Relaxed structures: P42/mnm TaO2(100) on P42/n Zr3Si(110)

6 cells of TaO2(100) on 1 of Zr3Si(110), with [001] along [001]; the film is strained by +4.8% and −4.8% in the plane and −0.5% along its normal. The learned potential PET-MAD placed the film on the substrate, for up to three pairs of terminations. DFT then relaxed up to 6 Å on each side of the interface, with the rest of the substrate held and the rest of the film rigid, and the same atoms of each slab alone.

The interface (60 O, 16 Si, 30 Ta and 48 Zr atoms), relaxed in r2SCAN+rVV10:
154
Lattice="5.4323 0 0 0 15.557 0 0 0 40.32" pbc="T T F"
Zr 5.356 3.637 6.541
Zr 2.787 11.416 6.541
Si 4.014 1.304 6.83
Si 4.133 9.082 6.828
Zr 1.315 0.885 7.388
Si 1.267 5.886 7.436
Zr 1.403 8.665 7.388
Si 1.447 13.664 7.436
Zr 4.049 6.508 7.821
Zr 4.099 14.288 7.818
Zr 2.715 3.608 7.949
Zr 0.005 11.387 7.954
Zr 0.067 4.177 9.528
Zr 2.652 11.956 9.528
Zr 4.25 1.301 9.591
Zr 3.909 9.078 9.59
Si 1.587 1.918 9.962
Zr 1.501 6.947 9.991
Si 1.138 9.695 9.964
Zr 1.22 14.725 9.991
Si 4.268 6.512 10.61
Si 3.885 14.29 10.609
Zr 2.893 4.086 11.145
Zr 5.258 11.86 11.144
Zr 2.768 0.812 12.313
Zr 5.38 8.591 12.313
Zr 0.181 2.408 12.398
Zr 2.535 10.186 12.398
Zr 0.181 5.371 12.801
Zr 2.535 13.149 12.801
Zr 2.768 6.966 12.886
Zr 5.38 14.745 12.886
Zr 2.897 3.688 14.081
Zr 5.252 11.466 14.081
Si 4.279 1.267 14.564
Si 3.87 9.046 14.564
Zr 1.509 0.86 15.2
Si 1.562 5.854 15.222
Zr 1.207 8.639 15.2
Si 1.154 13.633 15.222
Zr 4.226 6.489 15.628
Zr 3.923 14.268 15.628
Zr 0.043 3.607 15.696
Zr 2.66 11.382 15.713
Zr 2.654 4.156 17.311
Zr 4.189 9.06 17.348
Zr 0.061 11.933 17.294
Zr 3.942 1.301 17.391
Zr 1.534 14.681 17.747
Si 1.17 1.922 17.807
Zr 1.166 6.917 17.785
Si 1.565 9.705 17.796
Si 4.353 14.232 18.343
Si 3.866 6.517 18.378
Zr 5.203 4.035 19.043
Zr 2.906 11.829 19.032
Zr 5.361 10.115 19.981
Zr 2.736 2.384 20.146
Zr 2.623 8.588 20.108
Zr 0.011 0.819 20.182
Zr 2.305 5.412 20.259
Zr 2.857 14.771 20.399
Zr 5.157 7.147 20.643
Zr 0.185 13.213 20.642
O 3.091 10.348 21.335
O 0.429 5.21 21.44
O 3.112 1 21.709
O 0.29 11.41 21.71
O 3.374 6.366 21.82
O 0.325 1.13 22.127
Ta 4.375 4.901 22.88
Ta 1.593 10.153 22.86
Ta 4.394 10.195 22.921
Ta 1.658 15.35 22.929
Ta 4.335 15.364 22.94
Ta 1.78 4.997 23.038
O 0.381 3.73 23.806
O 3.014 8.93 23.753
O 0.302 14.11 23.817
O 3.091 3.864 24.044
O 0.305 9.054 23.983
O 1.714 6.574 24.103
O 1.685 11.667 24.097
O 4.396 11.691 24.138
O 3.019 14.282 24.1
O 1.766 1.326 24.244
O 4.476 6.393 24.18
O 4.368 1.298 24.279
Ta 0.359 2.359 25.332
Ta 0.332 7.54 25.338
Ta 3.11 7.559 25.308
Ta 0.346 12.727 25.337
Ta 3.021 12.743 25.32
Ta 3.054 2.34 25.393
O 1.666 3.5 26.423
O 4.464 3.495 26.425
O 1.739 8.673 26.392
O 4.414 8.678 26.416
O 1.661 13.848 26.441
O 4.428 13.845 26.425
O 3.054 6.059 26.612
O 0.343 11.231 26.62
O 0.353 0.883 26.656
O 3.067 0.929 26.746
O 0.36 6.096 26.681
O 3.065 11.27 26.674
Ta 1.708 4.952 27.767
Ta 4.424 4.952 27.767
Ta 1.708 10.138 27.767
Ta 4.424 10.138 27.767
Ta 1.708 15.324 27.767
Ta 4.424 15.324 27.767
O 0.348 3.857 28.902
O 3.065 3.857 28.902
O 0.348 9.043 28.902
O 3.065 9.043 28.902
O 0.348 14.228 28.902
O 3.065 14.228 28.902
O 1.71 1.218 29.171
O 4.426 1.218 29.171
O 1.71 6.404 29.171
O 4.426 6.404 29.171
O 1.71 11.589 29.171
O 4.426 11.589 29.171
Ta 0.351 2.375 30.191
Ta 3.068 2.375 30.191
Ta 0.351 7.561 30.191
Ta 3.068 7.561 30.191
Ta 0.351 12.746 30.191
Ta 3.068 12.746 30.191
O 1.709 3.453 31.378
O 4.425 3.453 31.378
O 1.709 8.639 31.378
O 4.425 8.639 31.378
O 1.709 13.824 31.378
O 4.425 13.824 31.378
O 0.348 1.017 31.732
O 3.064 1.017 31.732
O 0.348 6.203 31.732
O 3.064 6.203 31.732
O 0.348 11.389 31.732
O 3.064 11.389 31.732
Ta 1.708 4.941 32.561
Ta 4.425 4.941 32.561
Ta 1.708 10.126 32.561
Ta 4.425 10.126 32.561
Ta 1.708 15.312 32.561
Ta 4.425 15.312 32.561
O 0.348 4.677 33.919
O 3.064 4.677 33.919
O 0.348 9.862 33.919
O 3.064 9.862 33.919
O 0.348 15.048 33.919
O 3.064 15.048 33.919

The slab of P42/n Zr3Si(110) alone (16 Si and 48 Zr atoms), relaxed in r2SCAN+rVV10:
64
Lattice="5.4323 0 0 0 15.557 0 0 0 28" pbc="T T F"
Zr 5.356 3.637 6.96
Zr 2.787 11.416 6.96
Si 4.014 1.304 7.249
Si 4.133 9.082 7.247
Zr 1.315 0.885 7.807
Zr 1.403 8.665 7.807
Si 1.267 5.886 7.855
Si 1.447 13.664 7.855
Zr 4.049 6.508 8.24
Zr 4.099 14.288 8.237
Zr 2.715 3.608 8.368
Zr 0.005 11.387 8.373
Zr 0.067 4.177 9.947
Zr 2.652 11.956 9.947
Zr 4.25 1.301 10.01
Zr 3.909 9.078 10.009
Si 1.587 1.918 10.381
Zr 1.501 6.947 10.41
Si 1.138 9.695 10.382
Zr 1.22 14.725 10.41
Si 4.268 6.512 11.029
Si 3.885 14.29 11.028
Zr 2.893 4.086 11.564
Zr 5.258 11.86 11.563
Zr 2.768 0.812 12.732
Zr 5.38 8.591 12.732
Zr 0.181 2.408 12.817
Zr 2.535 10.186 12.817
Zr 0.181 5.371 13.22
Zr 2.535 13.149 13.22
Zr 2.768 6.966 13.305
Zr 5.38 14.745 13.305
Zr 2.897 3.688 14.5
Zr 5.252 11.466 14.5
Si 4.279 1.267 14.983
Si 3.87 9.046 14.983
Zr 1.509 0.86 15.618
Si 1.562 5.854 15.64
Zr 1.207 8.639 15.618
Si 1.154 13.633 15.64
Zr 4.226 6.489 16.047
Zr 3.923 14.268 16.047
Zr 0.053 3.605 16.135
Zr 2.664 11.383 16.135
Zr 2.669 4.155 17.732
Zr 0.048 11.933 17.732
Zr 3.957 1.264 17.79
Zr 4.191 9.043 17.79
Si 1.167 1.901 18.186
Zr 1.187 6.896 18.221
Si 1.549 9.68 18.186
Zr 1.53 14.675 18.221
Si 3.867 6.489 18.814
Si 4.283 14.267 18.814
Zr 5.268 4.058 19.404
Zr 2.882 11.836 19.404
Zr 2.697 2.299 20.419
Zr 0.018 10.078 20.42
Zr 0.053 0.695 20.533
Zr 2.664 8.474 20.533
Zr 2.333 5.381 20.732
Zr 0.385 13.159 20.732
Zr 5.318 7.086 21.061
Zr 2.831 14.864 21.061

The strained slab of P42/mnm TaO2(100) alone (60 O and 30 Ta atoms), relaxed in r2SCAN+rVV10:
90
Lattice="5.4323 0 0 0 15.557 0 0 0 25.6" pbc="T T F"
O 0.143 4.744 6.589
O 0.143 9.914 6.584
O 0.144 15.112 6.588
O 2.86 0.649 6.936
O 2.86 5.834 6.935
O 2.859 11.04 6.947
Ta 1.462 4.973 7.973
Ta 4.256 4.971 7.972
Ta 1.462 10.158 7.965
Ta 4.256 10.159 7.965
Ta 1.463 15.342 7.971
Ta 4.257 15.341 7.971
O 2.859 3.774 8.888
O 2.858 8.96 8.886
O 2.86 14.144 8.889
O 0.144 3.746 8.987
O 0.143 8.94 8.994
O 0.143 14.117 8.988
O 1.477 1.253 9.247
O 4.242 1.253 9.247
O 1.475 6.443 9.245
O 4.243 6.442 9.246
O 1.475 11.621 9.255
O 4.243 11.621 9.255
Ta 0.143 2.348 10.404
Ta 2.859 2.337 10.38
Ta 0.142 7.537 10.401
Ta 2.859 7.525 10.381
Ta 0.142 12.719 10.404
Ta 2.859 12.707 10.379
O 1.519 3.483 11.471
O 4.199 3.483 11.47
O 1.521 8.669 11.472
O 4.197 8.669 11.472
O 1.52 13.854 11.471
O 4.199 13.855 11.471
O 0.143 0.869 11.728
O 2.859 0.901 11.73
O 0.143 6.056 11.729
O 2.859 6.085 11.726
O 0.143 11.241 11.731
O 2.859 11.273 11.733
Ta 1.501 4.938 12.824
Ta 4.217 4.938 12.824
Ta 1.501 10.124 12.824
Ta 4.217 10.124 12.824
Ta 1.501 15.309 12.824
Ta 4.217 15.309 12.824
O 0.141 3.843 13.959
O 2.858 3.843 13.959
O 0.141 9.028 13.959
O 2.858 9.028 13.959
O 0.141 14.214 13.959
O 2.858 14.214 13.959
O 1.503 1.204 14.228
O 4.22 1.204 14.228
O 1.503 6.389 14.228
O 4.22 6.389 14.228
O 1.503 11.575 14.228
O 4.22 11.575 14.228
Ta 0.144 2.361 15.249
Ta 2.861 2.361 15.249
Ta 0.144 7.546 15.249
Ta 2.861 7.546 15.249
Ta 0.144 12.732 15.249
Ta 2.861 12.732 15.249
O 1.502 3.439 16.435
O 4.218 3.439 16.435
O 1.502 8.624 16.435
O 4.218 8.624 16.435
O 1.502 13.81 16.435
O 4.218 13.81 16.435
O 0.141 1.003 16.789
O 2.857 1.003 16.789
O 0.141 6.189 16.789
O 2.857 6.189 16.789
O 0.141 11.374 16.789
O 2.857 11.374 16.789
Ta 1.502 4.926 17.618
Ta 4.218 4.926 17.618
Ta 1.502 10.112 17.618
Ta 4.218 10.112 17.618
Ta 1.502 15.298 17.618
Ta 4.218 15.298 17.618
O 0.141 4.662 18.976
O 2.857 4.662 18.976
O 0.141 9.848 18.976
O 2.857 9.848 18.976
O 0.141 15.034 18.976
O 2.857 15.034 18.976

The interface (60 O, 16 Si, 30 Ta and 48 Zr atoms), relaxed in r2SCAN+rVV10:
154
Lattice="5.4323 0 0 0 15.557 0 0 0 40.32" pbc="T T F"
Zr 2.83 0.613 6.692
Zr 5.299 8.398 6.686
Zr 0.412 2.328 6.939
Zr 2.289 10.094 6.94
Zr 2.654 7.061 7.203
Zr 0.064 14.838 7.202
Zr 0.002 5.36 7.366
Zr 2.696 13.145 7.358
Zr 2.834 3.683 8.312
Zr 5.308 11.466 8.311
Si 4.295 1.264 8.892
Si 3.849 9.043 8.892
Zr 1.544 0.858 9.526
Si 1.55 5.846 9.549
Zr 1.168 8.632 9.524
Si 1.162 13.626 9.55
Zr 4.181 6.498 9.941
Zr 3.963 14.277 9.943
Zr 0.04 3.598 9.986
Zr 2.669 11.374 9.979
Zr 2.664 4.176 11.633
Zr 0.052 11.954 11.633
Zr 3.923 1.289 11.681
Zr 4.226 9.068 11.681
Si 1.154 1.924 12.088
Zr 1.207 6.918 12.11
Si 1.562 9.703 12.088
Zr 1.509 14.697 12.11
Si 3.87 6.511 12.745
Si 4.279 14.29 12.745
Zr 5.252 4.091 13.229
Zr 2.897 11.869 13.229
Zr 5.38 0.812 14.424
Zr 2.768 8.591 14.424
Zr 2.535 2.408 14.509
Zr 0.181 10.186 14.509
Zr 2.535 5.371 14.912
Zr 0.181 13.149 14.912
Zr 5.38 6.966 14.996
Zr 2.768 14.745 14.996
Zr 2.836 11.485 16.172
Zr 5.26 3.71 16.259
Si 3.897 1.288 16.677
Si 4.244 9.032 16.659
Zr 1.505 8.624 17.21
Zr 1.251 0.888 17.313
Si 1.199 5.828 17.421
Si 1.534 13.693 17.363
Zr 0.011 11.401 17.56
Zr 3.966 6.466 17.705
Zr 4.211 14.282 17.831
Zr 2.681 3.624 17.871
Zr 2.545 12.009 19.339
Zr 4.303 1.346 19.428
Zr 3.767 9.333 19.486
Si 1.029 9.653 19.646
Si 1.646 2.042 19.918
Zr 1.593 6.933 19.911
Zr 5.374 4.309 20.041
Zr 1.383 14.846 20.091
Si 4.327 6.933 20.307
Zr 5.193 11.943 20.389
Si 4.099 14.415 20.619
O 3.531 10.764 21.038
O 4.422 2.424 21.29
O 1.596 12.539 21.302
O 1.534 5.278 21.481
O 4.316 5.053 21.787
O 1.473 15.367 22.044
Zr 2.797 3.649 22.076
Ta 3.198 0.854 22.279
Ta 0.432 1.44 22.49
Ta 2.937 6.715 22.534
Ta 0.207 6.634 22.625
Ta 3.167 12.111 22.576
Ta 0.474 11.867 23.01
O 1.38 2.898 23.515
O 4.102 2.566 23.629
O 4.292 7.829 23.641
O 1.584 7.807 23.675
O 1.856 13.184 23.735
O 2.87 5.096 23.831
O 0.275 10.175 23.781
O 3.022 10.486 23.863
O 4.487 12.981 23.886
O 0.197 5.241 24.029
O 3.072 15.54 24.038
O 0.278 0.205 24.11
Ta 4.278 4.023 25.003
Ta 1.697 9.276 25.021
Ta 4.3 9.285 25.029
Ta 1.549 4.129 25.12
Ta 1.638 14.533 25.134
Ta 4.442 14.555 25.144
O 0.205 2.935 26.123
O 0.277 8.2 26.144
O 2.909 2.988 26.186
O 2.995 8.193 26.176
O 3.016 13.423 26.236
O 0.341 13.413 26.256
O 4.306 5.546 26.416
O 1.617 5.613 26.402
O 1.608 10.804 26.361
O 4.36 10.801 26.371
O 1.657 0.445 26.451
O 4.326 0.36 26.543
Ta 0.267 1.532 27.512
Ta 2.983 1.532 27.512
Ta 0.267 6.718 27.512
Ta 2.983 6.718 27.512
Ta 0.267 11.903 27.512
Ta 2.983 11.903 27.512
O 1.623 2.627 28.647
O 4.339 2.627 28.647
O 1.623 7.813 28.647
O 4.339 7.813 28.647
O 1.623 12.999 28.647
O 4.339 12.999 28.647
O 0.269 0.081 28.916
O 2.985 0.081 28.916
O 0.269 5.266 28.916
O 2.985 5.266 28.916
O 0.269 10.452 28.916
O 2.985 10.452 28.916
Ta 1.626 4.109 29.936
Ta 4.343 4.109 29.936
Ta 1.626 9.295 29.936
Ta 4.343 9.295 29.936
Ta 1.626 14.481 29.936
Ta 4.343 14.481 29.936
O 0.268 3.032 31.123
O 2.984 3.032 31.123
O 0.268 8.217 31.123
O 2.984 8.217 31.123
O 0.268 13.403 31.123
O 2.984 13.403 31.123
O 1.623 0.282 31.477
O 4.339 0.282 31.477
O 1.623 5.467 31.477
O 4.339 5.467 31.477
O 1.623 10.653 31.477
O 4.339 10.653 31.477
Ta 0.267 1.544 32.306
Ta 2.983 1.544 32.306
Ta 0.267 6.729 32.306
Ta 2.983 6.729 32.306
Ta 0.267 11.915 32.306
Ta 2.983 11.915 32.306
O 1.623 1.808 33.664
O 4.339 1.808 33.664
O 1.623 6.994 33.664
O 4.339 6.994 33.664
O 1.623 12.179 33.664
O 4.339 12.179 33.664

The slab of P42/n Zr3Si(110) alone (16 Si and 48 Zr atoms), relaxed in r2SCAN+rVV10:
64
Lattice="5.4323 0 0 0 15.557 0 0 0 28" pbc="T T F"
Zr 2.83 0.613 6.961
Zr 5.299 8.398 6.954
Zr 0.412 2.328 7.207
Zr 2.289 10.094 7.208
Zr 2.654 7.061 7.472
Zr 0.064 14.838 7.47
Zr 0.002 5.36 7.635
Zr 2.696 13.145 7.626
Zr 2.834 3.683 8.58
Zr 5.308 11.466 8.579
Si 4.295 1.264 9.161
Si 3.849 9.043 9.16
Zr 1.544 0.858 9.794
Si 1.55 5.846 9.817
Zr 1.168 8.632 9.792
Si 1.162 13.626 9.818
Zr 4.181 6.498 10.21
Zr 2.669 11.374 10.247
Zr 3.963 14.277 10.211
Zr 0.04 3.598 10.254
Zr 3.923 1.289 11.949
Zr 2.664 4.176 11.901
Zr 4.226 9.068 11.949
Zr 0.052 11.954 11.901
Si 1.154 1.924 12.356
Zr 1.207 6.918 12.378
Si 1.562 9.703 12.356
Zr 1.509 14.697 12.378
Si 3.87 6.511 13.014
Si 4.279 14.29 13.014
Zr 5.252 4.091 13.497
Zr 2.897 11.869 13.497
Zr 5.38 0.812 14.692
Zr 2.768 8.591 14.692
Zr 2.535 2.408 14.777
Zr 0.181 10.186 14.777
Zr 2.535 5.371 15.18
Zr 0.181 13.149 15.18
Zr 5.38 6.966 15.265
Zr 2.768 14.745 15.265
Zr 5.261 3.692 16.436
Zr 2.888 11.47 16.436
Si 3.871 1.258 16.974
Si 4.277 9.037 16.974
Zr 1.2 0.847 17.585
Si 1.156 5.864 17.606
Zr 1.516 8.626 17.585
Si 1.56 13.642 17.606
Zr 3.919 6.476 18.002
Zr 4.229 14.255 18.001
Zr 2.66 3.603 18.05
Zr 0.056 11.381 18.051
Zr 0.04 4.17 19.618
Zr 2.676 11.949 19.618
Zr 4.165 1.272 19.784
Zr 3.984 9.05 19.784
Si 1.496 1.862 20.154
Zr 1.409 6.871 20.187
Si 1.22 9.641 20.154
Zr 1.308 14.649 20.187
Si 4.134 6.448 20.74
Si 4.015 14.227 20.739
Zr 2.815 4.104 21.041
Zr 5.334 11.883 21.042

The interface (60 O, 16 Si, 30 Ta and 48 Zr atoms), relaxed in r2SCAN+rVV10:
154
Lattice="5.4323 0 0 0 15.557 0 0 0 40.32" pbc="T T F"
Zr 0.053 4.2 6.635
Zr 2.668 11.973 6.632
Zr 4.152 1.279 6.73
Zr 3.998 9.053 6.726
Si 1.453 1.847 6.909
Si 1.269 9.623 6.911
Zr 1.503 6.863 7.088
Zr 1.216 14.641 7.088
Si 4.25 6.471 7.567
Si 3.903 14.249 7.567
Zr 2.835 4.019 8.093
Zr 5.328 11.797 8.094
Zr 2.739 0.773 9.282
Zr 0.082 2.443 9.349
Zr 5.405 8.553 9.278
Zr 2.632 10.223 9.351
Zr 0.19 5.349 9.714
Zr 2.52 13.128 9.713
Zr 2.767 6.977 9.838
Zr 5.381 14.756 9.84
Zr 2.875 3.684 11.069
Zr 5.266 11.468 11.068
Si 4.279 1.267 11.526
Si 3.87 9.046 11.526
Zr 1.509 0.86 12.161
Si 1.562 5.854 12.183
Zr 1.207 8.639 12.161
Si 1.154 13.633 12.183
Zr 0.052 3.603 12.638
Zr 4.226 6.489 12.59
Zr 2.664 11.382 12.638
Zr 3.923 14.268 12.59
Zr 3.923 1.289 14.31
Zr 2.664 4.176 14.262
Zr 4.226 9.068 14.31
Zr 0.052 11.954 14.262
Si 1.154 1.924 14.717
Zr 1.207 6.918 14.739
Si 1.562 9.703 14.717
Zr 1.509 14.697 14.739
Si 3.87 6.511 15.375
Si 4.279 14.29 15.375
Zr 5.259 4.097 15.825
Zr 2.878 11.853 15.902
Zr 0.006 0.788 17.097
Zr 2.571 2.431 17.078
Zr 2.625 8.509 17.145
Zr 0.114 10.213 17.061
Zr 2.528 5.314 17.463
Zr 0.197 13.189 17.493
Zr 5.335 7.061 17.63
Zr 2.848 14.73 17.642
Zr 5.258 3.724 18.737
Zr 2.499 11.388 19.134
Si 3.883 1.372 19.2
Si 4.142 9.177 19.213
Si 1.097 5.819 19.81
Si 1.502 13.798 19.845
Zr 1.3 0.882 20.088
Zr 5.155 11.575 20.14
Zr 3.795 6.677 20.243
Zr 2.644 3.685 20.354
Zr 1.081 8.532 20.528
Zr 4.15 14.426 20.541
O 1.412 10.547 21.013
O 5.232 0.449 21.611
O 2.125 2.313 21.774
O 5.138 7.582 21.834
O 2.507 7.667 21.808
O 4.965 12.975 21.851
Ta 1.133 6.243 22.58
Ta 0.934 11.599 22.747
Ta 3.697 1.154 22.831
Ta 3.754 11.584 22.824
Ta 1.075 1.079 23.021
Ta 3.766 6.394 22.997
O 5.172 5.171 23.771
O 2.35 10.412 23.786
O 5.094 10.392 23.819
O 2.392 5.215 23.88
O 5.018 0.085 24.038
O 3.721 2.728 23.99
O 2.447 0.139 24.091
O 0.999 2.681 24.122
O 1.048 7.77 24.096
O 1.056 13.095 24.069
O 3.729 13.079 24.093
O 3.74 7.935 24.156
Ta 5.066 3.749 25.23
Ta 5.165 8.908 25.238
Ta 2.331 8.953 25.194
Ta 2.386 3.739 25.251
Ta 2.383 14.068 25.302
Ta 5.111 14.11 25.275
O 1.006 4.845 26.346
O 3.734 4.872 26.333
O 3.747 10.041 26.312
O 1.024 10.058 26.345
O 1.027 15.187 26.409
O 3.752 15.159 26.441
O 2.384 2.244 26.561
O 5.096 2.249 26.551
O 2.383 7.465 26.598
O 5.094 7.45 26.595
O 2.389 12.628 26.61
O 5.088 12.6 26.57
Ta 1.023 1.136 27.681
Ta 3.739 1.136 27.681
Ta 1.023 6.322 27.681
Ta 3.739 6.322 27.681
Ta 1.023 11.507 27.681
Ta 3.739 11.507 27.681
O 2.38 0.041 28.817
O 5.096 0.041 28.817
O 2.38 5.226 28.817
O 5.096 5.226 28.817
O 2.38 10.412 28.817
O 5.096 10.412 28.817
O 1.026 2.587 29.085
O 3.742 2.587 29.085
O 1.026 7.773 29.085
O 3.742 7.773 29.085
O 1.026 12.959 29.085
O 3.742 12.959 29.085
Ta 2.383 3.744 30.106
Ta 5.099 3.744 30.106
Ta 2.383 8.93 30.106
Ta 5.099 8.93 30.106
Ta 2.383 14.116 30.106
Ta 5.099 14.116 30.106
O 1.024 4.822 31.292
O 3.74 4.822 31.292
O 1.024 10.008 31.292
O 3.74 10.008 31.292
O 1.024 15.193 31.292
O 3.74 15.193 31.292
O 2.379 2.386 31.647
O 5.095 2.386 31.647
O 2.379 7.572 31.647
O 5.095 7.572 31.647
O 2.379 12.758 31.647
O 5.095 12.758 31.647
Ta 1.024 1.124 32.475
Ta 3.74 1.124 32.475
Ta 1.024 6.31 32.475
Ta 3.74 6.31 32.475
Ta 1.024 11.496 32.475
Ta 3.74 11.496 32.475
O 2.38 0.86 33.833
O 5.096 0.86 33.833
O 2.38 6.046 33.833
O 5.096 6.046 33.833
O 2.38 11.232 33.833
O 5.096 11.232 33.833

The slab of P42/n Zr3Si(110) alone (16 Si and 48 Zr atoms), relaxed in r2SCAN+rVV10:
64
Lattice="5.4323 0 0 0 15.557 0 0 0 26.88" pbc="T T F"
Zr 0.053 4.2 6.623
Zr 2.668 11.973 6.62
Zr 4.152 1.279 6.718
Zr 3.998 9.053 6.714
Si 1.453 1.847 6.897
Si 1.269 9.623 6.899
Zr 1.503 6.863 7.077
Zr 1.216 14.641 7.076
Si 4.25 6.471 7.555
Si 3.903 14.249 7.555
Zr 2.835 4.019 8.081
Zr 5.328 11.797 8.082
Zr 2.739 0.773 9.27
Zr 0.082 2.443 9.337
Zr 5.405 8.553 9.267
Zr 2.632 10.223 9.339
Zr 0.19 5.349 9.702
Zr 2.52 13.128 9.701
Zr 2.767 6.977 9.827
Zr 5.381 14.756 9.828
Zr 2.875 3.684 11.057
Zr 5.266 11.468 11.056
Si 4.279 1.267 11.514
Si 3.87 9.046 11.514
Zr 1.509 0.86 12.149
Zr 1.207 8.639 12.149
Si 1.562 5.854 12.171
Si 1.154 13.633 12.171
Zr 0.052 3.603 12.626
Zr 4.226 6.489 12.578
Zr 2.664 11.382 12.626
Zr 3.923 14.268 12.578
Zr 3.923 1.289 14.298
Zr 2.664 4.176 14.25
Zr 4.226 9.068 14.298
Zr 0.052 11.954 14.25
Si 1.154 1.924 14.705
Zr 1.207 6.918 14.727
Si 1.562 9.703 14.705
Zr 1.509 14.697 14.727
Si 3.87 6.511 15.363
Si 4.279 14.29 15.363
Zr 5.282 4.097 15.831
Zr 2.868 11.875 15.831
Zr 5.376 0.793 17.052
Zr 2.772 8.571 17.052
Zr 2.534 2.417 17.156
Zr 0.182 10.196 17.156
Zr 2.604 5.323 17.52
Zr 0.11 13.101 17.52
Zr 5.429 7.013 17.604
Zr 2.719 14.791 17.604
Zr 5.274 3.748 18.805
Zr 2.874 11.527 18.805
Si 3.917 1.281 19.337
Si 4.231 9.059 19.337
Zr 1.234 0.853 19.841
Zr 1.482 8.632 19.841
Si 1.23 5.891 19.979
Si 1.485 13.67 19.979
Zr 3.954 6.464 20.13
Zr 4.193 14.242 20.13
Zr 2.639 3.557 20.193
Zr 0.076 11.335 20.194
